Relaxed structures from a DFT study of Ga on Sn's site in free-standing monolayer 1T-SnS2

They can include metastable forms and reference structures, such as a clean host or a free molecule. Learned potentials proposed many of the starting structures, and made any amorphous part.

A slab (GaS72Sn35, charge +2, net moment 1 μB), relaxed in r2SCAN+rVV10:
108
Lattice="21.931 0 0 -10.9655 18.9928 0 0 0 19" pbc="T T F"
S 11.018 16.695 7.659
S 2.001 1.179 7.761
S 5.576 1.079 7.94
S 12.843 13.62 7.893
S 9.113 13.697 7.892
S -7.232 16.857 7.859
S 9.183 1.067 8.034
S 3.62 4.235 8.037
S 7.324 4.232 8.018
S 5.471 7.381 8.032
S 9.147 7.374 8.025
S 3.648 10.544 8.037
S 7.303 10.548 7.994
S 10.973 10.518 7.975
S 14.652 10.489 8.029
S -5.443 13.674 7.972
S -1.801 13.698 8.031
S 5.481 13.753 8.029
S -3.601 16.88 7.977
S 12.821 1.074 8.138
S 10.995 4.219 8.087
S 1.788 7.352 8.102
S 12.818 7.356 8.087
S -3.635 10.502 8.083
S -0.007 10.522 8.082
S 1.837 13.728 8.056
S 0.035 16.893 8.063
S 14.663 4.206 8.209
S -1.843 7.326 8.216
S 16.477 7.323 8.174
S 3.673 16.934 8.152
S 7.271 17.087 8.156
S 16.476 1.08 8.298
S -0.167 4.136 8.279
S 18.357 4.129 8.407
Ga -10.277 18.61 8.638
Sn -9.046 15.728 9.282
Sn 9.167 15.8 9.264
Sn -7.19 18.984 9.328
S 20.674 0.549 9.351
Sn -7.277 12.625 9.438
Sn 10.978 12.64 9.381
Sn 7.315 12.653 9.443
Sn -5.434 15.802 9.397
Sn 10.939 0.001 9.548
Sn 1.831 3.16 9.515
Sn 5.499 3.176 9.459
Sn 9.133 3.174 9.516
Sn 3.668 6.338 9.526
Sn 7.313 6.338 9.493
Sn 10.954 6.341 9.535
Sn 1.836 9.504 9.539
Sn 5.49 9.496 9.489
Sn 9.137 9.494 9.461
Sn 12.791 9.495 9.5
Sn 3.646 12.644 9.504
Sn -3.636 12.651 9.492
Sn 0.005 12.654 9.521
Sn -1.815 15.816 9.486
Sn -3.62 18.988 9.459
Sn 12.763 3.184 9.62
Sn 14.598 6.35 9.634
Sn -5.482 9.502 9.564
Sn -1.82 9.51 9.597
Sn 1.809 15.811 9.556
Sn 5.445 15.773 9.565
Sn 14.51 0.003 9.677
Sn -3.683 6.389 9.736
Sn 0.027 6.377 9.663
Sn 16.402 3.208 9.775
Sn 6.976 18.911 9.921
Sn -1.825 3.408 10.101
S -9.218 17.961 10.568
S -7.308 14.783 10.849
S 10.978 14.848 10.763
S 9.25 18.16 10.828
S 3.658 2.036 10.88
S 7.289 2.096 10.943
S 7.317 8.459 10.95
S 5.512 11.633 10.944
S 9.159 11.653 10.889
S 12.78 11.652 10.906
S -3.664 14.776 10.931
S 7.406 14.846 10.896
S -5.494 17.914 10.869
S 10.926 2.105 11.029
S 1.852 5.248 11.036
S 5.485 5.257 10.961
S 9.118 5.283 10.981
S 3.674 8.45 10.984
S 10.95 8.475 10.965
S 14.598 8.487 11.034
S -5.49 11.64 10.97
S -1.825 11.634 11.008
S 1.84 11.612 10.992
S 3.649 14.73 11.015
S -0.015 14.761 10.993
S -1.859 17.923 10.971
S 12.756 5.297 11.066
S -3.674 8.52 11.105
S 0.033 8.489 11.072
S 1.748 17.909 11.071
S 14.566 2.098 11.157
S 0.08 2.188 11.176
S 16.417 5.32 11.191
S 18.256 2.063 11.265
S -1.83 5.497 11.341
S 5.293 17.814 11.254

A slab (GaS72Sn35, net moment 1 μB), relaxed in r2SCAN+rVV10:
108
Lattice="21.931 0 0 -10.9655 18.9928 0 0 0 19" pbc="T T F"
S 1.882 1.087 7.907
S 16.454 1.044 8.027
S 5.499 1.058 8.007
S 9.145 1.054 8.033
S 12.796 1.051 8.037
S -0.001 4.219 7.995
S 3.666 4.233 8.007
S 7.319 4.225 8.023
S 10.97 4.221 8.032
S 14.625 4.216 8.029
S 18.289 4.199 8.023
S -1.826 7.384 8.028
S 1.828 7.388 8.032
S 5.485 7.392 8.033
S 9.14 7.39 8.032
S 12.796 7.388 8.03
S 16.455 7.382 8.03
S -3.653 10.553 8.037
S 0.001 10.553 8.045
S 3.654 10.555 8.05
S 7.308 10.556 8.037
S 10.963 10.558 8.029
S 14.62 10.56 8.03
S -5.484 13.721 8.028
S -1.825 13.717 8.045
S 9.131 13.727 8.028
S 12.78 13.741 8.024
S -7.313 16.884 7.997
S -3.653 16.882 8.032
S 0.002 16.88 8.05
S 7.291 16.871 8.036
S 20.156 0.97 8.058
S 1.83 13.718 8.056
S 5.478 13.718 8.055
S 3.655 16.878 8.056
S 10.917 16.972 8.061
Ga 0.198 0.114 9.202
Sn 3.636 0.006 9.445
Sn 1.822 3.146 9.444
Sn 7.303 0.003 9.491
Sn 10.963 0.001 9.506
Sn 14.622 0.005 9.5
Sn 18.295 0.001 9.48
Sn -1.797 3.111 9.474
Sn 5.482 3.165 9.475
Sn 9.139 3.166 9.496
Sn 12.798 3.167 9.498
Sn 16.461 3.161 9.489
Sn -3.643 6.312 9.49
Sn -0.001 6.314 9.486
Sn 3.654 6.323 9.491
Sn 7.312 6.331 9.495
Sn 10.97 6.333 9.496
Sn 14.628 6.331 9.492
Sn -5.482 9.497 9.496
Sn -1.829 9.49 9.504
Sn 1.824 9.489 9.509
Sn 5.483 9.494 9.506
Sn 9.141 9.499 9.498
Sn 12.796 9.503 9.492
Sn -7.321 12.682 9.491
Sn -3.662 12.664 9.504
Sn -0.004 12.659 9.517
Sn 3.652 12.659 9.524
Sn 7.315 12.661 9.501
Sn 10.967 12.675 9.489
Sn -5.498 15.835 9.487
Sn -1.835 15.827 9.509
Sn 1.824 15.826 9.524
Sn 5.483 15.827 9.525
Sn 9.146 15.843 9.481
Sn -9.17 15.881 9.476
S 0.014 1.967 10.833
S -9.253 18.021 10.835
S 3.65 2.106 10.92
S -1.815 5.241 10.943
S 1.822 5.244 10.94
S -7.334 14.8 10.944
S -5.511 17.949 10.941
S 7.306 2.114 10.954
S 10.968 2.114 10.965
S 14.629 2.111 10.961
S 18.282 2.097 10.95
S 5.484 5.271 10.954
S 9.141 5.278 10.96
S 12.799 5.278 10.961
S 16.455 5.269 10.956
S -3.655 8.429 10.96
S -0.002 8.425 10.964
S 3.655 8.431 10.969
S 7.314 8.442 10.964
S 10.97 8.446 10.961
S 14.621 8.442 10.959
S -5.493 11.613 10.96
S -1.835 11.603 10.973
S 1.824 11.599 10.982
S 5.49 11.606 10.978
S 9.142 11.613 10.961
S 12.79 11.616 10.956
S -3.67 14.778 10.964
S -0.008 14.772 10.982
S 3.653 14.771 10.989
S 7.314 14.778 10.982
S 10.956 14.784 10.951
S -1.837 17.942 10.969
S 1.831 17.944 10.978
S 5.492 17.938 10.981
S 8.95 17.829 11.093

A slab (GaS72Sn35, net moment 1 μB), relaxed in r2SCAN+rVV10:
108
Lattice="21.931 0 0 -10.9655 18.9928 0 0 0 19" pbc="T T F"
S 12.78 1.047 8.029
S 16.449 1.039 8.001
S 20.161 0.966 8.024
S 0.048 4.24 7.984
S 3.684 4.235 8.035
S 10.961 4.214 8.03
S 14.62 4.213 8.001
S 18.279 4.213 7.956
S -1.824 7.396 7.999
S 1.841 7.396 8.023
S 5.492 7.394 8.032
S 9.139 7.383 8.031
S 12.793 7.385 8.017
S 16.453 7.386 8.001
S -3.659 10.564 8.029
S -0.003 10.561 8.028
S 3.655 10.556 8.032
S 7.313 10.553 8.031
S 10.968 10.553 8.032
S 14.621 10.559 8.032
S 1.817 13.72 8.038
S 5.477 13.712 8.031
S 9.139 13.713 8.035
S 3.644 16.875 8.027
S 7.305 16.857 8.015
S 5.414 1.045 8.111
S 9.107 1.048 8.062
S 7.306 4.212 8.052
S -5.494 13.738 8.061
S -1.841 13.729 8.051
S 12.792 13.733 8.058
S -7.328 16.922 8.101
S -3.682 16.892 8.082
S -0.02 16.882 8.051
S 10.961 16.901 8.064
S 1.711 1.054 8.2
Sn 20.125 3.111 9.357
Sn 16.465 3.15 9.447
Sn -3.644 6.31 9.447
Sn 10.959 -0.001 9.512
Sn 1.872 3.245 9.501
Sn 5.491 3.165 9.538
Sn 9.142 3.164 9.512
Sn 12.802 3.16 9.483
Sn -0.005 6.339 9.463
Sn 7.319 6.334 9.503
Sn 10.973 6.328 9.49
Sn 14.629 6.323 9.466
Sn 3.671 6.359 9.499
Sn -1.832 9.5 9.485
Sn 1.826 9.506 9.492
Sn 5.489 9.508 9.497
Sn 9.143 9.498 9.496
Sn 12.797 9.494 9.491
Sn 16.45 9.49 9.484
Sn -3.665 12.667 9.513
Sn -0.007 12.667 9.505
Sn 3.653 12.667 9.499
Sn 7.313 12.666 9.498
Sn 10.965 12.663 9.506
Sn 14.612 12.666 9.515
Sn -1.84 15.831 9.531
Sn 1.823 15.83 9.505
Sn 5.484 15.828 9.491
Sn 9.139 15.829 9.501
Sn 12.766 15.847 9.544
Ga 10.861 18.811 9.499
Sn 3.663 18.988 9.483
Sn 7.34 18.98 9.459
Sn 7.286 0 9.552
Sn -5.505 15.835 9.553
Sn -7.369 18.986 9.643
S 0.056 2.013 10.804
S 14.642 2.111 10.937
S 18.317 2.116 10.901
S -1.803 5.211 10.889
S 12.809 5.271 10.945
S 16.469 5.259 10.916
S -3.646 8.412 10.935
S -0.006 8.435 10.945
S 14.63 8.425 10.945
S 5.496 17.944 10.941
S 9.158 17.945 10.936
S 7.317 2.119 11
S 10.977 2.113 10.968
S 3.648 2.163 11.017
S 1.826 5.31 10.965
S 5.485 5.294 10.975
S 9.147 5.279 10.968
S 7.314 8.444 10.963
S 10.972 8.434 10.957
S 3.657 8.455 10.964
S -5.484 11.591 10.968
S -1.832 11.6 10.966
S 1.824 11.607 10.964
S 5.482 11.61 10.964
S 9.135 11.598 10.965
S 12.791 11.592 10.97
S -7.325 14.764 10.999
S -3.662 14.768 10.996
S -0.002 14.772 10.979
S 3.654 14.775 10.964
S 7.304 14.77 10.963
S 10.945 14.753 10.986
S -9.245 17.944 10.977
S -5.491 17.937 11.044
S -1.829 17.942 10.995
S 1.833 17.942 10.964

A slab (GaS72Sn35, net moment 1 μB), relaxed in r2SCAN+rVV10:
108
Lattice="21.931 0 0 -10.9655 18.9928 0 0 0 19" pbc="T T F"
S 19.943 1.148 7.917
S 5.452 1.044 8.046
S 9.129 1.05 8.014
S 12.799 1.046 8.005
S 16.462 1.05 8.009
S -0.007 4.209 8.044
S 3.631 4.194 8.048
S 7.295 4.215 8.02
S 10.958 4.22 7.997
S 14.623 4.22 7.992
S 18.288 4.208 8.009
S -1.821 7.379 8.029
S 1.825 7.377 8.037
S 5.471 7.381 8.03
S 9.13 7.392 8.01
S 12.791 7.394 7.997
S 16.459 7.386 8.005
S 0.006 10.547 8.031
S -3.649 10.552 8.022
S 3.656 10.552 8.035
S 7.309 10.566 8.03
S 10.962 10.57 8.02
S 14.621 10.564 8.014
S -5.483 13.724 8.033
S -1.824 13.715 8.028
S 1.834 13.714 8.032
S 5.489 13.724 8.039
S 9.149 13.754 8.049
S 12.786 13.752 8.048
S -3.66 16.879 8.032
S 0.003 16.877 8.022
S 3.664 16.88 8.03
S 7.316 16.895 8.045
S -7.32 16.889 8.069
S 1.711 0.976 8.159
S 10.976 17.028 8.16
Sn 7.302 -0.002 9.493
Sn 10.964 -0.001 9.477
Sn 18.295 0 9.515
Sn -1.815 3.148 9.517
Sn 1.796 3.113 9.519
Sn 5.468 3.159 9.501
Sn 9.131 3.166 9.471
Sn 12.79 3.166 9.456
Sn 16.449 3.165 9.46
Sn -3.649 6.33 9.486
Sn 0.004 6.317 9.504
Sn 3.646 6.311 9.502
Sn 7.305 6.329 9.48
Sn 10.962 6.333 9.461
Sn 14.619 6.334 9.455
Sn -5.482 9.499 9.477
Sn -1.824 9.493 9.492
Sn 1.831 9.49 9.502
Sn 5.484 9.496 9.496
Sn 9.137 9.503 9.481
Sn 12.79 9.504 9.472
Sn -7.312 12.671 9.495
Sn -3.654 12.662 9.491
Sn 0.004 12.66 9.495
Sn 3.662 12.662 9.503
Sn 7.322 12.681 9.503
Sn 10.964 12.679 9.501
Sn -9.145 15.849 9.546
Sn -5.484 15.83 9.512
Sn -1.827 15.827 9.491
Sn 1.832 15.825 9.493
Sn 5.495 15.831 9.506
Sn 9.165 15.882 9.522
Sn -7.331 18.988 9.545
Sn 3.658 18.988 9.487
Ga -10.774 18.883 9.787
S -0.045 2.022 10.938
S 10.968 2.115 10.931
S 14.619 2.116 10.928
S 9.143 5.276 10.936
S 12.796 5.275 10.922
S 16.443 5.274 10.927
S -3.659 8.437 10.949
S 10.969 8.438 10.936
S 14.619 8.437 10.931
S 9.189 18.02 10.939
S 3.656 2.11 10.994
S 7.315 2.111 10.952
S 18.255 2.122 10.956
S -1.835 5.266 10.965
S 1.817 5.253 10.97
S 5.486 5.273 10.96
S -0.003 8.436 10.963
S 3.656 8.433 10.963
S 7.316 8.439 10.95
S -5.482 11.6 10.952
S -1.827 11.604 10.958
S 1.829 11.605 10.964
S 5.49 11.61 10.963
S 9.142 11.607 10.961
S 12.794 11.604 10.952
S -7.301 14.76 10.981
S -3.648 14.768 10.964
S 0.002 14.774 10.958
S 3.657 14.777 10.964
S 7.323 14.792 10.972
S 10.965 14.775 10.995
S -5.466 17.936 10.981
S -1.822 17.941 10.952
S 1.829 17.943 10.95
S 5.487 17.949 10.966
S -9.087 17.91 11.083

A slab (GaS72Sn35, net moment 1 μB), relaxed in r2SCAN+rVV10:
108
Lattice="21.931 0 0 -10.9655 18.9928 0 0 0 19" pbc="T T F"
S 1.756 1.009 8.038
S 9.141 1.049 8.025
S 12.807 1.047 8.037
S 5.476 1.05 8.01
S -0.011 4.219 8.01
S 3.651 4.217 8.004
S 7.312 4.222 8.014
S 10.972 4.22 8.022
S 14.632 4.216 8.032
S 18.283 4.206 8.031
S -1.83 7.384 8.037
S 1.824 7.387 8.029
S 5.481 7.393 8.023
S 9.14 7.395 8.024
S 12.798 7.392 8.029
S 16.453 7.385 8.033
S -3.656 10.553 8.046
S -0.002 10.551 8.045
S 3.652 10.556 8.045
S 7.312 10.569 8.041
S 10.966 10.568 8.04
S 14.619 10.562 8.039
S -5.487 13.718 8.045
S -1.829 13.716 8.048
S 12.782 13.735 8.046
S -7.318 16.872 8.024
S -3.656 16.877 8.034
S 0.002 16.876 8.045
S 16.478 1.044 8.053
S 20.152 1.015 8.066
S 1.827 13.716 8.052
S 5.484 13.722 8.058
S 9.144 13.747 8.062
S 3.661 16.878 8.055
S 7.31 16.88 8.065
S 10.954 16.935 8.07
Sn 1.812 3.114 9.444
Sn 3.605 0.009 9.459
Sn 7.294 0.004 9.485
Sn 10.966 0 9.499
Sn 20.124 3.122 9.488
Sn 5.474 3.159 9.47
Sn 9.136 3.164 9.48
Sn 12.798 3.162 9.49
Sn 16.462 3.154 9.507
Sn -3.648 6.316 9.498
Sn 0.002 6.311 9.489
Sn 3.651 6.313 9.48
Sn 7.308 6.329 9.481
Sn 10.966 6.332 9.485
Sn 14.625 6.328 9.495
Sn -5.483 9.497 9.504
Sn -1.828 9.49 9.509
Sn 1.828 9.49 9.508
Sn 5.483 9.496 9.5
Sn 9.137 9.503 9.497
Sn 12.793 9.503 9.501
Sn -7.319 12.678 9.509
Sn -3.66 12.666 9.512
Sn -0.001 12.662 9.518
Sn 3.657 12.664 9.519
Sn 7.314 12.679 9.521
Sn 10.963 12.681 9.521
Sn -5.497 15.84 9.499
Sn -1.832 15.832 9.512
Sn 1.83 15.829 9.519
Sn 5.493 15.834 9.53
Sn -9.163 15.873 9.511
Sn 3.673 18.988 9.515
Sn 7.363 18.983 9.544
Ga 10.959 18.983 9.479
Sn 9.154 15.877 9.553
S 0.011 2.05 10.925
S 3.654 2.115 10.935
S 7.306 2.115 10.945
S 1.821 5.24 10.941
S 5.482 5.269 10.943
S 9.138 5.276 10.948
S -9.188 17.987 10.933
S -5.51 17.952 10.949
S 10.963 2.116 10.955
S 14.621 2.114 10.968
S 18.284 2.121 10.98
S -1.816 5.254 10.961
S 12.793 5.276 10.956
S 16.451 5.275 10.963
S -3.655 8.431 10.97
S 0 8.426 10.967
S 3.654 8.423 10.961
S 7.311 8.435 10.957
S 10.966 8.44 10.959
S 14.621 8.44 10.963
S -5.489 11.61 10.975
S -1.832 11.603 10.977
S 1.826 11.599 10.978
S 5.484 11.599 10.977
S 9.139 11.605 10.977
S 12.794 11.609 10.973
S -7.32 14.792 10.974
S -3.665 14.779 10.973
S -0.005 14.774 10.98
S 3.653 14.772 10.985
S 7.315 14.777 10.996
S 10.976 14.777 10.994
S -1.84 17.947 10.964
S 1.825 17.944 10.975
S 5.49 17.942 10.99
S 9.216 17.986 10.957

A slab (GaS72Sn35, net moment 1 μB), relaxed in r2SCAN+rVV10:
108
Lattice="21.931 0 0 -10.9655 18.9928 0 0 0 19" pbc="T T F"
S 5.608 1.146 7.845
S 7.296 10.513 7.928
S 3.637 10.553 7.934
S 9.108 13.644 7.916
S 5.454 13.712 7.944
S 10.843 16.796 7.852
S -7.291 16.934 7.946
S 9.183 1.062 7.979
S 12.831 1.055 8.03
S -0.007 4.236 8.047
S 3.607 4.18 8.02
S 7.331 4.235 7.965
S 11 4.213 7.993
S 14.665 4.203 8.044
S -1.827 7.396 7.997
S 1.806 7.395 7.965
S 5.475 7.359 7.951
S 9.153 7.368 7.962
S 12.817 7.37 7.993
S 16.462 7.372 8.01
S 10.977 10.53 7.96
S -3.664 10.568 7.973
S -0.017 10.568 7.961
S 14.618 10.561 7.989
S -5.5 13.729 7.977
S -1.842 13.734 7.971
S 1.809 13.737 7.966
S 12.79 13.737 8.01
S -3.661 16.898 7.982
S 0.002 16.901 8.001
S 3.649 16.902 8.018
S 7.271 16.896 8.019
S 1.787 1.016 8.052
S 16.486 1.056 8.078
S 20.128 1.052 8.134
S 18.336 4.175 8.11
Ga 10.956 18.848 8.841
Sn 3.846 0.097 9.168
Sn 7.363 0.007 9.425
Sn 5.497 3.215 9.432
Sn 9.161 3.176 9.442
Sn 7.318 6.335 9.432
Sn 3.645 6.356 9.429
Sn -1.835 9.512 9.44
Sn 1.819 9.507 9.415
Sn 5.467 9.488 9.399
Sn 9.133 9.474 9.415
Sn 12.802 9.487 9.449
Sn 7.275 12.614 9.394
Sn 10.948 12.619 9.431
Sn -3.667 12.675 9.441
Sn -0.011 12.67 9.429
Sn 3.639 12.655 9.41
Sn 9.088 15.712 9.369
Sn -5.506 15.825 9.446
Sn -1.831 15.83 9.45
Sn 10.992 0.005 9.477
Sn 18.285 0 9.544
Sn 12.822 3.165 9.49
Sn 10.982 6.327 9.45
Sn 14.639 6.327 9.484
Sn -3.641 6.35 9.493
Sn 0.001 6.354 9.483
Sn -5.481 9.508 9.451
Sn 14.612 12.672 9.47
Sn 1.822 15.826 9.462
Sn 5.463 15.801 9.457
Sn 12.706 15.809 9.502
Sn 3.676 18.988 9.518
Sn 1.773 3.209 9.585
Sn 16.488 3.17 9.553
Sn -1.75 3.196 9.658
S -5.55 17.992 10.844
S 3.675 2.004 10.853
S 7.308 2.11 10.882
S 10.966 2.115 10.934
S 5.49 5.279 10.905
S 9.142 5.275 10.906
S 12.795 5.278 10.94
S 7.298 8.431 10.88
S 10.961 8.434 10.902
S 14.622 8.448 10.926
S -3.664 8.49 10.926
S 0.006 8.486 10.911
S 3.668 8.474 10.881
S -5.488 11.62 10.915
S -1.835 11.629 10.902
S 1.822 11.614 10.885
S 5.467 11.583 10.87
S 9.106 11.56 10.873
S 12.778 11.592 10.913
S 3.639 14.748 10.912
S 7.268 14.686 10.881
S 10.85 14.663 10.919
S -3.665 14.797 10.908
S -0.009 14.774 10.914
S -1.838 17.949 10.927
S 14.63 2.104 10.983
S 18.298 2.088 11.038
S 16.453 5.297 10.978
S -1.848 5.393 10.996
S 1.896 5.382 10.951
S -7.259 14.758 10.954
S 1.827 17.928 10.955
S 5.492 17.891 10.983
S 9.023 17.631 11.114
S 10.951 18.297 11.066
S 0.054 2.487 11.155

A slab (GaS72Sn35, charge +1), relaxed in r2SCAN+rVV10:
108
Lattice="21.931 0 0 -10.9655 18.9928 0 0 0 19" pbc="T T F"
S 12.792 13.593 7.797
S 5.575 1.142 7.912
S 7.289 10.506 7.947
S 10.955 10.476 7.911
S 14.636 10.511 7.941
S 9.105 13.658 7.884
S 10.919 16.823 7.855
S 9.168 1.064 8.007
S 12.833 1.051 8.042
S 7.312 4.229 8.022
S 10.991 4.2 8.014
S 9.136 7.346 7.985
S 12.815 7.338 7.984
S 1.809 7.403 8.041
S 5.467 7.36 8.016
S 16.475 7.354 8.025
S -3.665 10.571 7.994
S -0.017 10.575 8.009
S 3.633 10.555 7.983
S -1.852 13.748 7.997
S 1.807 13.74 7.997
S 5.453 13.719 7.959
S -5.509 13.751 7.962
S -3.693 16.914 7.999
S -0.01 16.903 8.019
S 3.658 16.903 8.031
S 7.294 16.911 8.023
S -7.42 16.965 8.017
S 1.814 1.069 8.105
S 16.505 1.053 8.095
S 3.605 4.195 8.111
S 14.672 4.19 8.056
S 18.355 4.17 8.148
S 0.002 4.257 8.116
S -1.822 7.403 8.05
S 20.159 1.04 8.168
Ga 11.003 18.898 8.901
Sn 12.707 15.62 9.178
Sn 3.823 0.159 9.282
Sn 10.927 12.563 9.34
Sn 5.463 9.493 9.448
Sn 9.125 9.454 9.421
Sn 12.8 9.453 9.409
Sn 7.268 12.609 9.392
Sn 14.617 12.617 9.381
Sn 3.637 12.66 9.445
Sn 9.084 15.712 9.357
Sn 7.357 0.02 9.458
Sn 10.993 0.007 9.491
Sn 5.497 3.236 9.514
Sn 9.161 3.175 9.479
Sn 12.824 3.158 9.503
Sn -3.639 6.349 9.533
Sn 7.315 6.336 9.488
Sn 10.98 6.312 9.464
Sn 14.643 6.312 9.492
Sn 3.644 6.376 9.516
Sn -5.479 9.489 9.453
Sn -1.836 9.52 9.484
Sn 1.817 9.519 9.478
Sn -3.668 12.674 9.451
Sn -0.013 12.677 9.467
Sn -5.509 15.831 9.451
Sn -1.838 15.836 9.471
Sn 1.822 15.83 9.481
Sn 5.469 15.802 9.468
Sn 3.684 18.99 9.527
Sn 18.302 0.007 9.565
Sn 16.492 3.165 9.574
Sn -0.003 6.376 9.556
Sn -1.746 3.212 9.71
Sn 1.769 3.253 9.676
S 12.775 11.6 10.829
S 11.001 14.699 10.774
S -7.44 14.829 10.81
S 7.307 2.104 10.934
S 9.15 5.274 10.944
S 7.313 8.449 10.921
S 10.97 8.441 10.896
S 14.613 8.454 10.916
S -5.526 11.649 10.898
S -1.854 11.647 10.934
S 1.821 11.635 10.932
S 5.481 11.6 10.9
S 9.132 11.582 10.853
S 7.303 14.681 10.881
S -3.707 14.796 10.923
S -0.022 14.785 10.94
S 3.651 14.759 10.933
S -1.85 17.94 10.945
S -5.58 17.969 10.876
S 3.675 2.041 10.96
S 10.97 2.106 10.957
S 14.635 2.095 10.998
S 5.498 5.297 10.985
S 12.799 5.274 10.952
S 16.45 5.292 11.002
S 1.887 5.41 11.042
S -3.682 8.506 10.958
S -0.004 8.509 10.974
S 3.671 8.498 10.952
S 1.834 17.927 10.968
S 5.523 17.881 10.992
S 18.307 2.075 11.067
S -1.856 5.403 11.055
S 9.098 17.597 11.12
S 11.032 18.246 11.085
S 0.044 2.465 11.203

A slab (GaS72Sn35, charge +2, net moment 1 μB), relaxed in HSE06:
108
Lattice="21.9573 0 0 -10.9787 19.0156 0 0 0 19" pbc="T T F"
S 11.03 16.697 7.693
S 2.015 1.17 7.782
S 12.856 13.634 7.942
S 9.122 13.699 7.935
S -7.239 16.87 7.901
S 5.586 1.076 7.98
S 10.983 10.53 8.025
S 7.313 10.558 8.043
S -5.452 13.691 8.02
S -3.604 16.899 8.029
S 9.192 1.067 8.081
S 3.632 4.24 8.056
S 7.335 4.237 8.059
S 11.001 4.224 8.124
S 1.8 7.374 8.114
S 5.485 7.393 8.069
S 9.156 7.385 8.071
S 12.825 7.369 8.119
S -3.643 10.525 8.109
S -0.003 10.546 8.109
S 14.662 10.508 8.067
S 3.658 10.563 8.077
S -1.804 13.72 8.078
S 1.84 13.747 8.104
S 5.487 13.764 8.076
S 0.033 16.912 8.114
S 12.828 1.072 8.171
S 14.673 4.209 8.223
S -1.845 7.346 8.217
S 16.487 7.343 8.183
S 3.677 16.947 8.194
S 7.281 17.096 8.196
S 16.493 1.066 8.321
S -0.161 4.152 8.277
S 18.375 4.143 8.401
Ga -10.287 18.622 8.653
Sn -9.054 15.743 9.313
Sn 9.174 15.805 9.277
Sn -7.198 19.004 9.347
S 20.709 0.553 9.361
Sn 10.99 12.652 9.416
Sn -5.441 15.82 9.43
Sn 1.833 3.169 9.505
Sn 5.504 3.179 9.478
Sn 9.143 3.177 9.546
Sn 3.672 6.347 9.532
Sn 7.32 6.344 9.521
Sn 1.839 9.519 9.549
Sn 5.496 9.506 9.518
Sn 9.147 9.503 9.497
Sn 12.805 9.505 9.528
Sn -7.285 12.639 9.472
Sn -3.641 12.667 9.519
Sn 0.005 12.671 9.547
Sn 3.65 12.658 9.537
Sn 7.321 12.662 9.479
Sn -1.818 15.835 9.524
Sn -3.624 19.011 9.492
Sn 10.951 0.001 9.579
Sn 12.777 3.188 9.632
Sn 10.965 6.347 9.56
Sn 0.029 6.393 9.643
Sn 14.614 6.357 9.634
Sn -5.49 9.515 9.573
Sn -1.823 9.525 9.596
Sn 1.81 15.829 9.59
Sn 5.45 15.787 9.594
Sn 14.524 0.003 9.691
Sn -3.691 6.403 9.715
Sn 16.421 3.212 9.763
Sn 6.979 18.929 9.942
Sn -1.832 3.431 10.078
S -9.219 17.973 10.579
S 10.982 14.87 10.774
S 9.247 18.207 10.835
S 3.648 2.044 10.873
S 9.169 11.665 10.91
S 12.795 11.662 10.924
S -7.317 14.796 10.867
S -3.67 14.791 10.95
S 7.414 14.861 10.905
S -5.503 17.939 10.883
S 7.293 2.102 10.955
S 10.943 2.111 11.038
S 1.846 5.259 11.01
S 5.483 5.263 10.962
S 9.129 5.289 10.994
S 3.672 8.456 10.983
S 7.323 8.465 10.966
S 10.965 8.481 10.98
S 14.621 8.49 11.031
S -5.494 11.646 10.979
S -1.828 11.64 11.011
S 1.839 11.621 11.001
S 5.516 11.642 10.962
S 3.653 14.748 11.032
S -0.014 14.777 11.012
S -1.86 17.947 10.991
S 14.591 2.105 11.145
S 0.057 2.196 11.145
S 12.779 5.301 11.063
S -3.676 8.524 11.086
S 0.029 8.495 11.054
S 1.755 17.935 11.083
S 18.282 2.081 11.233
S 16.443 5.327 11.162
S -1.834 5.513 11.307
S 5.299 17.837 11.263
